Relaxed structures from a DFT study of these cases:
- tetrakis(dimethylamido)hafnium adsorbed on a full inhibitor layer of trimethoxy(propyl)silane (bound by Si(nPr)(OMe)3 + H* → SiC5H13O2* + CH4O; 1.6 per nm²) on amorphous Ta2O5 with 4.7 OH per nm²
- the reaction O-H* + Hf(NMe2)4 → O-Hf(NMe2)3* + HNMe2 (Hf(NMe2)4 = tetrakis(dimethylamido)hafnium) at a full inhibitor layer of trimethoxy(propyl)silane (bound by Si(nPr)(OMe)3 + H* → SiC5H13O2* + CH4O; 1.6 per nm²) on amorphous Ta2O5 with 4.7 OH per nm²
- the reaction Hf(NMe2)4 → HfC8H24N4(H2)* (in which the surface's O-H bond parts, with what it took from the surface in brackets; Hf(NMe2)4 = tetrakis(dimethylamido)hafnium) at a full inhibitor layer of trimethoxy(propyl)silane (bound by Si(nPr)(OMe)3 + H* → SiC5H13O2* + CH4O; 1.6 per nm²) on amorphous Ta2O5 with 4.7 OH per nm²
- the reaction O-[C5H13O2Si]* + Hf(NMe2)4 → O-Hf(NMe2)3* + [C5H13O2Si]NMe2 (Hf(NMe2)4 = tetrakis(dimethylamido)hafnium) at a full inhibitor layer of trimethoxy(propyl)silane (bound by Si(nPr)(OMe)3 + H* → SiC5H13O2* + CH4O; 1.6 per nm²) on amorphous Ta2O5 with 4.7 OH per nm²
- the reaction O-H* + Hf(NMe2)4 → O-Hf(NMe2)3* + HNMe2 (Hf(NMe2)4 = tetrakis(dimethylamido)hafnium) at a full inhibitor layer of trimethoxy(propyl)silane (bound by Si(nPr)(OMe)3 + H* → SiC5H13O2* + CH4O; 1.6 per nm²), less one molecule per cell, on amorphous Ta2O5 with 4.7 OH per nm²
- the reaction O-[C5H13O2Si]* + Hf(NMe2)4 → O-Hf(NMe2)3* + [C5H13O2Si]NMe2 (Hf(NMe2)4 = tetrakis(dimethylamido)hafnium) at a full inhibitor layer of trimethoxy(propyl)silane (bound by Si(nPr)(OMe)3 + H* → SiC5H13O2* + CH4O; 1.6 per nm²), less one molecule per cell, on amorphous Ta2O5 with 4.7 OH per nm²
- the reaction Hf(NMe2)4 → HfC8H24N4(H2)* (in which the surface's O-H bond parts, with what it took from the surface in brackets; Hf(NMe2)4 = tetrakis(dimethylamido)hafnium) at a full inhibitor layer of trimethoxy(propyl)silane (bound by Si(nPr)(OMe)3 + H* → SiC5H13O2* + CH4O; 1.6 per nm²), less one molecule per cell, on amorphous Ta2O5 with 4.7 OH per nm²

They can include metastable forms and reference structures, such as a clean host or a free molecule. Learned potentials proposed many of the starting structures, and made any amorphous part.

A slab (C18H60HfN4O70Si2Ta24), relaxed in r2SCAN+rVV10 with the first 49 atoms held:
179
Lattice="11.1278 0 0 -0.443 11.4116 0 0 0 32.5" pbc="T T F"
H 3.724 9.519 6
H 2.882 7.387 6.176
O 2.842 9.295 6.318
O 2.924 6.495 6.567
H 0.595 9.244 6.573
H 1.854 0.684 7.546
O 0.745 9.534 7.479
H 6.773 5.905 7.679
O 9.882 7.999 7.74
O 7.698 6.181 7.752
O 4.599 10.291 7.785
O 2.536 0.328 8.125
O 4.84 5.154 8.054
Ta 2.679 9.712 8.248
Ta 3.183 6.081 8.387
O 7.596 0.341 8.471
O 9.711 10.951 8.577
H 5.228 4.593 8.747
O 1.61 5.16 8.701
O 10.525 2.332 8.774
O 10.202 5.142 8.752
Ta 9.133 6.652 8.841
O 3.209 7.957 8.753
Ta 5.841 0.005 9.033
O 1.934 2.64 8.963
Ta 10.502 9.309 9.037
O 4.866 1.625 9.154
Ta 9.224 1.087 9.33
Ta 0.371 3.85 9.551
O 7.918 2.576 9.663
O 1.227 9.525 9.707
Ta 3.028 1.444 9.814
O 8.508 8.423 9.819
O 3.427 10.754 9.916
O -0.254 7.551 10.129
O 3.652 5.793 10.381
O 8.093 5.995 10.474
O 5.946 4.169 10.618
O 5.814 10.594 10.649
Ta 7.89 4.029 10.814
O 9.86 3.814 10.904
O 9.649 0.663 11.041
O 5.704 8.032 10.97
O 10.435 9.963 11.014
O 1.763 1.004 11.234
O 3.557 2.826 11.165
O 1.224 3.877 11.188
Ta 7.494 7.897 11.373
O 2.809 8.551 11.393
Ta 4.325 4.616 11.563
Ta 0.806 8.418 11.559
Ta 4.375 9.502 11.617
Ta -0.208 11.402 12.212
O 1.285 6.796 12.506
O 7.695 9.397 12.477
O 3.798 11.177 12.546
O -0.042 2.019 12.553
O 8.004 3.509 12.583
Ta 1.957 2.701 12.7
O 10.217 8.091 12.688
O 1.001 9.98 12.715
Ta 10.041 3.6 12.945
O 5.365 5.509 12.911
O 2.921 4.599 12.976
O 9.963 5.44 12.968
O 7.686 6.82 12.993
O 4.752 8.926 13.372
O 3.575 2.276 13.686
O 9.725 11.114 13.694
O 1.64 0.867 13.754
O 0.766 3.913 13.77
Ta 3.494 0.373 14.104
Ta 1.705 5.784 14.093
Ta 9.637 7.03 14.064
Ta 8.193 10.202 14.166
O 6.767 11.406 14.156
Ta 6.476 5.972 14.351
O 3.021 7.05 14.564
O 9.428 3.233 14.743
O 0.121 6.657 14.935
O 8.659 8.489 14.928
O 2.879 10.03 15.012
O 8.343 5.721 15.139
Ta 4.014 8.532 15.183
O 5.653 7.253 15.319
O 6.287 4.388 15.387
O 4.814 0.767 15.487
H 0.493 2.257 15.519
H 0.111 11.082 15.657
O 2 4.9 15.836
Ta 8.079 3.825 15.885
Ta 6.587 0.377 16.041
O 5.503 9.739 15.981
O 7.369 2.101 16.118
O 7.978 10.726 16.163
H 6.162 9.162 16.388
H 2.457 1.05 16.515
C 0.703 2.315 16.587
C 0.274 11.198 16.728
C 1.479 1.072 17.018
Si 1.415 3.983 17.029
H 4.302 4.089 16.977
H 8.122 7.79 17.023
H 8.102 10.197 17.026
H 10.844 2.275 17.067
O 3.593 8.122 17.066
H 0.807 10.311 17.082
H 10.423 11.224 17.207
H 3.878 2.407 17.303
H 3.07 10.563 17.392
H 10.226 6.504 17.482
H 0.86 6.683 17.5
O 8.7 4.188 17.606
C 3.895 3.413 17.733
H 6.5 8.005 17.712
H 9.681 4.306 17.767
O 0.126 4.743 17.753
O 6.545 0.248 17.895
C 7.565 8.02 17.938
C 0.019 6.156 17.952
H 9.996 8.87 17.998
H 1.719 1.143 18.086
H 5.403 5.875 18.083
H 8.914 1.28 18.234
O 2.599 3.825 18.165
H 4.226 0.413 18.374
C 3.344 10.835 18.412
N 7.985 9.297 18.51
H 4.56 3.411 18.601
H 7.731 7.187 18.64
Si 3.76 8.344 18.66
C 9.395 9.158 18.873
O 4.303 9.901 18.949
H -0.026 6.36 19.022
H 2.448 10.849 19.038
H 10.446 1.038 19.101
C 5.117 6.08 19.12
H 1.331 8.516 19.086
C 9.384 1.306 19.219
H 4.191 5.54 19.34
O 4.958 7.474 19.333
H 9.791 10.089 19.274
H 5.447 1.315 19.423
H 9.361 2.348 19.574
H 2.003 6.981 19.573
C 2.188 8.061 19.596
H 9.532 8.37 19.631
Hf 6.724 10.645 19.594
H 5.909 5.725 19.782
N 8.722 0.407 20.143
H 7.192 2.588 20.152
N 5.679 1.145 20.398
H 7.339 7.884 20.64
H 3.681 1.754 20.841
C 6.398 2.345 20.856
H 5.72 3.203 20.945
H 4.003 0.003 20.983
C 4.416 0.997 21.141
C 2.248 8.522 21.057
H 2.418 9.602 21.099
H 10.431 0.137 21.354
C 9.376 0.448 21.433
H 0.11 8.681 21.376
N 6.479 9.656 21.392
H 3.114 8.065 21.547
C 6.917 8.283 21.563
H 9.382 1.469 21.848
H 6.845 2.151 21.831
H 0.783 7.11 21.811
C 0.975 8.186 21.825
H 6.084 7.623 21.852
H 8.434 11.196 22.139
H 4.61 1.117 22.206
H 7.686 8.209 22.35
C 5.905 10.137 22.626
H 5.758 11.216 22.597
H 1.037 8.501 22.869
H 4.935 9.666 22.857
H 6.57 9.924 23.478

A slab (C16H53HfN3O70Si2Ta24), relaxed in r2SCAN+rVV10 with the first 49 atoms held:
169
Lattice="11.1278 0 0 -0.443 11.4116 0 0 0 32.5" pbc="T T F"
H 3.724 9.519 6
H 2.882 7.387 6.176
O 2.842 9.295 6.318
O 2.924 6.495 6.567
H 0.595 9.244 6.573
H 1.854 0.684 7.546
O 0.745 9.534 7.479
H 6.773 5.905 7.679
O 9.882 7.999 7.74
O 7.698 6.181 7.752
O 4.599 10.291 7.785
O 2.536 0.328 8.125
O 4.84 5.154 8.054
Ta 2.679 9.712 8.248
Ta 3.183 6.081 8.387
O 7.596 0.341 8.471
O 9.711 10.951 8.577
H 5.228 4.593 8.747
O 1.61 5.16 8.701
O 10.525 2.332 8.774
O 10.202 5.142 8.752
Ta 9.133 6.652 8.841
O 3.209 7.957 8.753
Ta 5.841 0.005 9.033
O 1.934 2.64 8.963
Ta 10.502 9.309 9.037
O 4.866 1.625 9.154
Ta 9.224 1.087 9.33
Ta 0.371 3.85 9.551
O 7.918 2.576 9.663
O 1.227 9.525 9.707
Ta 3.028 1.444 9.814
O 8.508 8.423 9.819
O 3.427 10.754 9.916
O -0.254 7.551 10.129
O 3.652 5.793 10.381
O 8.093 5.995 10.474
O 5.946 4.169 10.618
O 5.814 10.594 10.649
Ta 7.89 4.029 10.814
O 9.86 3.814 10.904
O 9.649 0.663 11.041
O 5.704 8.032 10.97
O 10.435 9.963 11.014
O 1.763 1.004 11.234
O 3.557 2.826 11.165
O 1.224 3.877 11.188
Ta 7.494 7.897 11.373
O 2.809 8.551 11.393
Ta 4.321 4.607 11.557
Ta 0.802 8.419 11.565
Ta 4.368 9.515 11.576
Ta -0.21 11.396 12.22
O 1.29 6.802 12.509
O 7.685 9.389 12.495
O 3.815 11.181 12.535
O -0.044 2.013 12.57
O 7.998 3.515 12.583
Ta 1.949 2.71 12.711
O 10.22 8.079 12.712
O 1.01 9.98 12.71
O 5.382 5.464 12.905
Ta 10.032 3.596 12.955
O 2.914 4.62 12.973
O 9.949 5.429 12.998
O 7.688 6.821 13.009
O 4.808 8.926 13.315
O 3.586 2.304 13.676
O 9.725 11.035 13.677
O 1.663 0.873 13.759
O 0.761 3.921 13.784
Ta 3.529 0.401 14.096
Ta 1.727 5.808 14.1
Ta 9.627 7.034 14.098
O 7.303 0.122 14.163
Ta 8.167 10.19 14.195
Ta 6.502 5.895 14.344
O 2.994 7.138 14.592
O 9.394 3.156 14.744
O 0.122 6.631 14.947
O 8.675 8.492 14.997
O 2.96 10.056 14.974
Ta 4.114 8.568 15.096
O 8.359 5.693 15.161
O 5.609 7.117 15.318
O 6.343 4.295 15.365
O 4.881 0.79 15.455
O 5.876 9.652 15.631
H 0.45 2.341 15.691
H 0.206 11.209 15.749
O 2.092 4.918 15.815
Ta 8.124 3.788 15.943
Ta 6.642 0.394 16.036
O 8.167 10.946 16.136
O 7.369 2.112 16.404
H 6.221 9.196 16.414
H 2.594 1.242 16.492
C 0.779 2.406 16.73
C 0.483 11.297 16.8
H 4.348 4.502 16.972
O 3.832 8.417 17.041
H 8.492 10.626 16.995
C 1.654 1.196 17.064
Si 1.522 4.077 17.072
H 1.088 10.425 17.063
H 10.988 2.335 17.33
H 7.509 7.035 17.322
H 4.271 2.784 17.391
H 10.686 11.273 17.381
H 1.212 6.778 17.508
O 8.834 4.297 17.594
H 9.8 4.503 17.741
H 10.586 6.804 17.739
C 4.087 3.797 17.765
O 0.281 4.924 17.783
H 8.797 8.556 17.799
O 5.998 11.23 17.776
H 6.129 6.172 18.015
H 3.401 10.935 17.982
H 1.973 1.251 18.112
C 0.384 6.325 18.058
O 2.731 3.961 18.175
C 6.853 6.972 18.188
H 10.342 9.264 18.241
O 6.17 8.238 18.354
Si 4.502 8.264 18.487
H 4.725 3.967 18.635
C 9.352 8.99 18.631
H 6.248 1.919 18.843
H 3.412 6.109 18.762
C 3.402 10.685 19.043
H 0.525 6.473 19.131
H 7.431 6.756 19.085
N 8.67 10.146 19.184
O 4.426 9.708 19.324
H 2.429 10.287 19.337
H 9.521 8.198 19.38
C 3.761 6.883 19.452
H 10.491 11.187 19.52
H 4.072 0.163 19.629
Hf 6.644 10.416 19.581
C 6.539 2.073 19.88
H 7.344 2.824 19.896
H 2.841 7.311 19.876
C 9.587 10.871 20.061
H 5.45 5.735 20.17
H 5.683 2.508 20.421
H 9.556 0.352 20.468
N 6.961 0.826 20.494
C 4.578 6.248 20.584
H 3.349 4.471 20.734
H 9.919 10.245 20.904
H 4.974 7.026 21.24
H 8.321 8.297 21.197
C 3.749 5.252 21.386
N 6.51 9.347 21.359
C 7.339 1.078 21.873
H 8.142 1.83 21.929
H 2.901 5.749 21.863
C 7.496 8.44 21.899
H 4.709 10.274 21.919
H 7.072 7.447 22.124
H 4.344 4.778 22.169
C 5.427 9.542 22.297
H 7.694 0.166 22.352
H 6.494 1.472 22.456
H 4.874 8.613 22.512
H 7.925 8.816 22.843
H 5.796 9.915 23.266

A slab (C18H60HfN4O70Si2Ta24), relaxed in r2SCAN+rVV10 with the first 49 atoms held:
179
Lattice="11.1278 0 0 -0.443 11.4116 0 0 0 32.5" pbc="T T F"
H 3.724 9.519 6
H 2.882 7.387 6.176
O 2.842 9.295 6.318
O 2.924 6.495 6.567
H 0.595 9.244 6.573
H 1.854 0.684 7.546
O 0.745 9.534 7.479
H 6.773 5.905 7.679
O 9.882 7.999 7.74
O 7.698 6.181 7.752
O 4.599 10.291 7.785
O 2.536 0.328 8.125
O 4.84 5.154 8.054
Ta 2.679 9.712 8.248
Ta 3.183 6.081 8.387
O 7.596 0.341 8.471
O 9.711 10.951 8.577
H 5.228 4.593 8.747
O 1.61 5.16 8.701
O 10.525 2.332 8.774
O 10.202 5.142 8.752
Ta 9.133 6.652 8.841
O 3.209 7.957 8.753
Ta 5.841 0.005 9.033
O 1.934 2.64 8.963
Ta 10.502 9.309 9.037
O 4.866 1.625 9.154
Ta 9.224 1.087 9.33
Ta 0.371 3.85 9.551
O 7.918 2.576 9.663
O 1.227 9.525 9.707
Ta 3.028 1.444 9.814
O 8.508 8.423 9.819
O 3.427 10.754 9.916
O -0.254 7.551 10.129
O 3.652 5.793 10.381
O 8.093 5.995 10.474
O 5.946 4.169 10.618
O 5.814 10.594 10.649
Ta 7.89 4.029 10.814
O 9.86 3.814 10.904
O 9.649 0.663 11.041
O 5.704 8.032 10.97
O 10.435 9.963 11.014
O 1.763 1.004 11.234
O 3.557 2.826 11.165
O 1.224 3.877 11.188
Ta 7.494 7.897 11.373
O 2.809 8.551 11.393
Ta 4.322 4.608 11.554
Ta 0.802 8.418 11.566
Ta 4.372 9.505 11.587
Ta 0.221 0.009 12.204
O 7.723 9.424 12.429
O -0.079 2.042 12.538
O 1.31 6.816 12.527
O 3.756 11.163 12.499
O 7.986 3.525 12.6
Ta 1.908 2.739 12.709
O 10.222 8.084 12.705
O 1.003 9.998 12.71
O 5.368 5.521 12.88
Ta 10.01 3.591 13.03
O 2.926 4.615 12.992
O 9.947 5.438 12.96
O 7.685 6.834 12.989
O 4.808 8.965 13.359
O 3.513 2.248 13.657
O 9.685 11.12 13.691
O 1.55 0.862 13.751
O 0.763 3.935 13.805
Ta 3.389 0.33 14.033
Ta 1.801 5.852 14.126
Ta 9.641 6.993 14.063
Ta 8.171 10.176 14.135
O 6.654 11.295 14.119
Ta 6.493 5.931 14.326
O 3.071 7.123 14.598
O 9.441 3.191 14.811
O 0.137 6.655 14.921
O 8.636 8.494 14.909
O 2.89 10.04 15.003
O 8.319 5.678 15.132
Ta 4.18 8.65 15.184
O 6.22 4.319 15.318
O 5.695 7.215 15.315
O 4.734 0.812 15.382
H 0.327 2.345 15.837
Ta 6.425 0.268 15.942
Ta 7.957 3.731 15.927
O 2.109 4.947 15.882
H 1.988 1.881 16.032
O 5.525 9.767 16.014
O 7.349 1.944 16.185
O 8.084 10.863 16.162
H 9.077 0.236 16.29
H -0.235 11.088 16.386
C 1.128 2.291 16.578
H 4.417 3.057 16.78
H 4.78 5.986 17.014
H 7.473 7.896 16.971
H 1.411 11.012 16.969
Si 1.69 3.98 17.1
O 3.602 8.175 17.072
H 0.591 6.6 17.189
H 10.143 5.786 17.298
H 8.999 8.714 17.313
C 0.391 11.278 17.263
O 8.276 4.238 17.613
C 0.755 1.325 17.709
H 3.617 1.774 17.705
H 6.27 5.372 17.749
C 3.988 2.802 17.754
C -0.032 5.951 17.807
C 8.147 8.21 17.765
O 6.114 0.226 17.905
C 5.278 5.762 17.953
H 10.871 1.565 18.061
O 2.958 3.712 18.14
O 0.598 4.715 18.087
H 0.089 10.584 18.057
H 6.592 9.413 18.212
H 5.135 10.886 18.177
H 8.54 7.299 18.265
H 4.782 2.829 18.504
H 4.672 5.065 18.521
H 8.958 10.553 18.485
H 1.412 1.475 18.574
Si 3.963 7.912 18.58
O 5.417 7.008 18.732
N 7.425 9.099 18.713
H 2.364 6.16 18.795
H -0.217 6.456 18.758
H 7.872 5.008 18.918
H 2.884 10.552 18.996
H 7.418 11.155 19.099
C 8.132 10.336 19.159
H 10.069 8.417 19.414
O 4.469 9.255 19.413
C 2.627 6.991 19.456
H 1.734 7.627 19.474
C 3.493 10.211 19.839
H 6.78 3.401 19.904
N 7.725 5.295 19.944
H 9.828 5.489 20.086
Hf 7.081 7.449 20.186
H 8.499 10.218 20.175
H 9.222 3.854 20.327
H 5.686 4.738 20.293
H 4.019 11.071 20.254
C 6.693 4.348 20.444
C 9.031 4.909 20.538
C 10.121 8.338 20.498
H 1.736 4.652 20.6
H 2.837 9.781 20.603
H -0.223 7.61 20.742
H 3.891 5.919 20.83
C 2.926 6.436 20.847
H 10.459 9.311 20.884
N 8.852 7.953 21.096
C 1.861 5.456 21.328
H 0.893 5.95 21.442
H 6.19 9.661 21.367
H 6.847 4.169 21.508
H 9.018 5.081 21.615
H 3.045 7.257 21.564
N 6.011 7.611 21.863
C 5.82 9.017 22.177
H 2.125 5.019 22.296
H 4.757 9.259 22.303
C 9.054 7.899 22.537
H 5.712 5.699 22.669
H 9.858 7.193 22.793
C 5.586 6.748 22.937
H 9.36 8.88 22.931
H 8.151 7.586 23.056
H 6.357 9.298 23.094
H 4.527 6.902 23.179
H 6.162 6.938 23.855

A slab (C10H36O70Si2Ta24), relaxed in r2SCAN+rVV10 with the first 49 atoms held:
142
Lattice="11.1278 0 0 -0.443 11.4116 0 0 0 30" pbc="T T F"
H 3.724 9.519 6
H 2.882 7.387 6.176
O 2.842 9.295 6.318
O 2.924 6.495 6.567
H 0.595 9.244 6.573
H 1.854 0.684 7.546
O 0.745 9.534 7.479
H 6.773 5.905 7.679
O 9.882 7.999 7.74
O 7.698 6.181 7.752
O 4.599 10.291 7.785
O 2.536 0.328 8.125
O 4.84 5.154 8.054
Ta 2.679 9.712 8.248
Ta 3.183 6.081 8.387
O 7.596 0.341 8.471
O 9.711 10.951 8.577
H 5.228 4.593 8.747
O 1.61 5.16 8.701
O 10.525 2.332 8.774
O 10.202 5.142 8.752
Ta 9.133 6.652 8.841
O 3.209 7.957 8.753
Ta 5.841 0.005 9.033
O 1.934 2.64 8.963
Ta 10.502 9.309 9.037
O 4.866 1.625 9.154
Ta 9.224 1.087 9.33
Ta 0.371 3.85 9.551
O 7.918 2.576 9.663
O 1.227 9.525 9.707
Ta 3.028 1.444 9.814
O 8.508 8.423 9.819
O 3.427 10.754 9.916
O -0.254 7.551 10.129
O 3.652 5.793 10.381
O 8.093 5.995 10.474
O 5.946 4.169 10.618
O 5.814 10.594 10.649
Ta 7.89 4.029 10.814
O 9.86 3.814 10.904
O 9.649 0.663 11.041
O 5.704 8.032 10.97
O 10.435 9.963 11.014
O 1.763 1.004 11.234
O 3.557 2.826 11.165
O 1.224 3.877 11.188
Ta 7.494 7.897 11.373
O 2.809 8.551 11.393
Ta 4.318 4.601 11.556
Ta 0.804 8.425 11.565
Ta 4.368 9.516 11.57
Ta -0.235 11.393 12.245
O 1.323 6.823 12.536
O 7.663 9.403 12.478
O 3.786 11.175 12.519
O -0.051 2.015 12.572
O 8.003 3.55 12.594
Ta 1.937 2.711 12.71
O 10.238 8.077 12.698
O 1.005 9.984 12.721
Ta 10.045 3.618 12.949
O 5.407 5.416 12.917
O 2.921 4.638 12.974
O 9.974 5.448 12.981
O 7.711 6.818 13.001
O 4.842 8.947 13.309
O 3.555 2.304 13.671
O 9.667 11.022 13.681
O 1.638 0.866 13.767
O 0.768 3.937 13.783
O 7.282 0.222 14.1
Ta 3.507 0.386 14.081
Ta 1.759 5.828 14.122
Ta 9.65 7.049 14.097
Ta 8.072 10.199 14.188
Ta 6.551 5.857 14.329
O 9.423 3.151 14.74
O 3.011 7.191 14.659
O 0.145 6.631 14.956
O 8.688 8.504 14.951
O 3.062 10.084 15.034
O 8.411 5.678 15.148
Ta 4.205 8.568 15.105
O 5.693 7.138 15.249
O 4.939 0.884 15.313
O 6.401 4.292 15.418
O 6.13 9.723 15.526
H 0.482 2.329 15.71
O 2.144 4.893 15.803
H 0.073 11.166 15.883
Ta 6.641 0.454 15.97
Ta 8.194 3.801 15.965
O 8.185 10.973 16.173
H 6.479 9.244 16.32
H 9.362 0.15 16.377
O 7.482 2.092 16.433
H 2.582 1.138 16.453
H 4.148 3.24 16.561
C 0.833 2.387 16.743
C 0.46 11.259 16.901
O 4.188 8.465 17.045
C 1.674 1.149 17.074
Si 1.633 4.042 17.081
H 1.091 10.388 17.094
H -0.071 2.358 17.37
H 8.645 8.116 17.395
H 1.375 6.759 17.506
O 8.966 4.306 17.59
H -0.38 11.223 17.601
C 4.096 3.269 17.653
H 9.924 4.524 17.749
O 5.63 11.399 17.699
O 6.692 8.482 17.833
O 0.451 4.916 17.858
H 4.184 2.252 18.043
H 4.94 3.854 18.013
H 7.762 6.692 17.985
H 2.054 1.217 18.098
O 2.884 3.871 18.125
H 10.831 6.818 18.085
C 7.896 7.77 18.106
H 5.599 5.826 18.249
C 0.656 6.296 18.185
Si 5.145 8.16 18.312
H 5.187 10.732 18.25
H 3.978 6.079 18.82
C 5.007 6.435 18.946
H 8.235 7.977 19.125
H 1.012 6.38 19.214
O 4.759 9.35 19.392
H 6.207 4.158 20.119
H 6.63 9.884 20.138
C 5.476 6.181 20.384
H 6.478 6.597 20.539
C 5.606 9.711 20.483
H 4.504 4.256 20.568
C 5.487 4.699 20.738
H 5.22 10.635 20.912
H 4.814 6.716 21.073
H 5.606 8.936 21.251
H 5.76 4.541 21.783

A slab (C18H60HfN4O70Si2Ta24), relaxed in r2SCAN+rVV10 with the first 49 atoms held:
179
Lattice="11.1278 0 0 -0.443 11.4116 0 0 0 32.5" pbc="T T F"
H 3.724 9.519 6
H 2.882 7.387 6.176
O 2.842 9.295 6.318
O 2.924 6.495 6.567
H 0.595 9.244 6.573
H 1.854 0.684 7.546
O 0.745 9.534 7.479
H 6.773 5.905 7.679
O 9.882 7.999 7.74
O 7.698 6.181 7.752
O 4.599 10.291 7.785
O 2.536 0.328 8.125
O 4.84 5.154 8.054
Ta 2.679 9.712 8.248
Ta 3.183 6.081 8.387
O 7.596 0.341 8.471
O 9.711 10.951 8.577
H 5.228 4.593 8.747
O 1.61 5.16 8.701
O 10.525 2.332 8.774
O 10.202 5.142 8.752
Ta 9.133 6.652 8.841
O 3.209 7.957 8.753
Ta 5.841 0.005 9.033
O 1.934 2.64 8.963
Ta 10.502 9.309 9.037
O 4.866 1.625 9.154
Ta 9.224 1.087 9.33
Ta 0.371 3.85 9.551
O 7.918 2.576 9.663
O 1.227 9.525 9.707
Ta 3.028 1.444 9.814
O 8.508 8.423 9.819
O 3.427 10.754 9.916
O -0.254 7.551 10.129
O 3.652 5.793 10.381
O 8.093 5.995 10.474
O 5.946 4.169 10.618
O 5.814 10.594 10.649
Ta 7.89 4.029 10.814
O 9.86 3.814 10.904
O 9.649 0.663 11.041
O 5.704 8.032 10.97
O 10.435 9.963 11.014
O 1.763 1.004 11.234
O 3.557 2.826 11.165
O 1.224 3.877 11.188
Ta 7.494 7.897 11.373
O 2.809 8.551 11.393
Ta 4.314 4.603 11.553
Ta 0.815 8.44 11.563
Ta 4.378 9.502 11.607
Ta -0.239 11.405 12.24
O 7.672 9.4 12.46
O 3.78 11.18 12.516
O -0.046 2.028 12.572
O 8.009 3.584 12.603
O 1.366 6.848 12.598
Ta 1.945 2.705 12.711
O 10.277 8.093 12.712
O 1.017 9.998 12.71
Ta 10.06 3.643 12.938
O 5.419 5.465 12.87
O 2.945 4.636 13.004
O 10.006 5.469 12.983
O 7.758 6.819 12.985
O 4.782 8.948 13.353
O 3.541 2.277 13.692
O 9.664 11.046 13.672
O 1.622 0.855 13.766
O 0.783 3.947 13.78
O 7.26 0.184 14.047
Ta 3.491 0.347 14.083
Ta 9.661 7.077 14.104
Ta 1.763 5.834 14.153
Ta 8.054 10.229 14.161
Ta 6.574 5.875 14.273
O 9.429 3.172 14.73
O 3.032 7.132 14.806
O 8.688 8.515 14.945
O 0.148 6.65 14.983
O 8.417 5.689 15.142
O 3.022 10.054 15.084
O 5.724 7.173 15.175
Ta 4.204 8.562 15.232
O 4.89 0.831 15.334
O 6.392 4.294 15.332
H 0.503 2.191 15.414
O 6.126 9.707 15.547
H -0.195 11.003 15.772
Ta 8.174 3.81 15.928
O 2.018 4.848 15.888
Ta 6.609 0.447 16.024
O 8.173 11.003 16.155
H 9.305 0.256 16.263
H 6.477 9.227 16.312
O 7.456 2.124 16.386
H 2.311 0.898 16.504
C 0.648 2.263 16.488
H 4.325 3.438 16.561
C 0.11 11.133 16.812
H 10.771 2.308 16.929
C 1.339 1.004 17.002
Si 1.532 3.826 17.025
H 5.694 6.393 17.03
H 1.227 8.362 17.042
H 9.592 6.66 17.124
H 0.711 10.264 17.083
H 3.868 1.863 17.206
H 2.255 6.937 17.182
O 4.302 8.482 17.155
H 9.421 8.406 17.403
C 4.002 2.91 17.462
H 10.349 11.123 17.451
O 8.905 4.266 17.608
H 4.3 5.471 17.607
O 6.176 0.001 17.703
C 1.535 7.552 17.716
H 9.871 4.367 17.799
H 5.931 4.81 17.804
C 5.343 5.729 17.803
C 9.219 7.415 17.813
H 0.662 6.923 17.896
H 2.772 10.852 17.945
O 2.804 3.466 18.011
O 7.807 7.245 17.957
H 1.574 1.134 18.06
O 0.438 4.516 18.091
H 4.787 2.972 18.217
H 9.731 7.292 18.771
H 4.866 10.902 18.836
H 3.425 0.855 18.999
N 2.089 8.056 18.971
C 2.892 11.178 18.976
N 5.449 6.391 19.124
H 6.934 10.675 19.124
Hf 4.08 8.364 19.191
H 8.287 9.543 19.209
H 0.378 9.233 19.33
C 0.754 4.84 19.437
Si 7.004 7.201 19.355
H 1.582 5.552 19.487
N 4.114 10.575 19.526
O 6.402 8.738 19.626
H 2.016 10.886 19.555
C 7.348 9.837 19.683
C 1.034 8.514 19.846
H -0.13 5.297 19.888
H 1.021 3.945 20.005
H 4.061 5.05 19.964
H 5.746 4.52 20.085
C 5.082 5.389 20.153
H 0.395 7.682 20.178
H 8.668 5.772 20.334
H 1.437 8.997 20.739
H 7.531 10.092 20.727
H 4.869 0.833 20.772
C 8.018 6.544 20.768
C 4.399 11.152 20.843
H 9.461 8.17 20.898
H 5.132 5.817 21.149
H 2.231 6.771 21.198
H 5.36 10.804 21.213
N 3.968 7.964 21.286
H 7.36 6.012 21.462
C 8.857 7.551 21.568
H 3.628 10.856 21.556
C 2.949 7.15 21.922
H 5.78 8.862 21.901
H 10.479 6.204 22.075
H 8.185 8.239 22.091
C 4.95 8.282 22.302
H 3.39 6.28 22.439
C 9.77 6.868 22.577
H 2.395 7.712 22.693
H 5.379 7.369 22.758
H 10.348 7.596 23.15
H 4.511 8.854 23.136
H 9.192 6.264 23.28
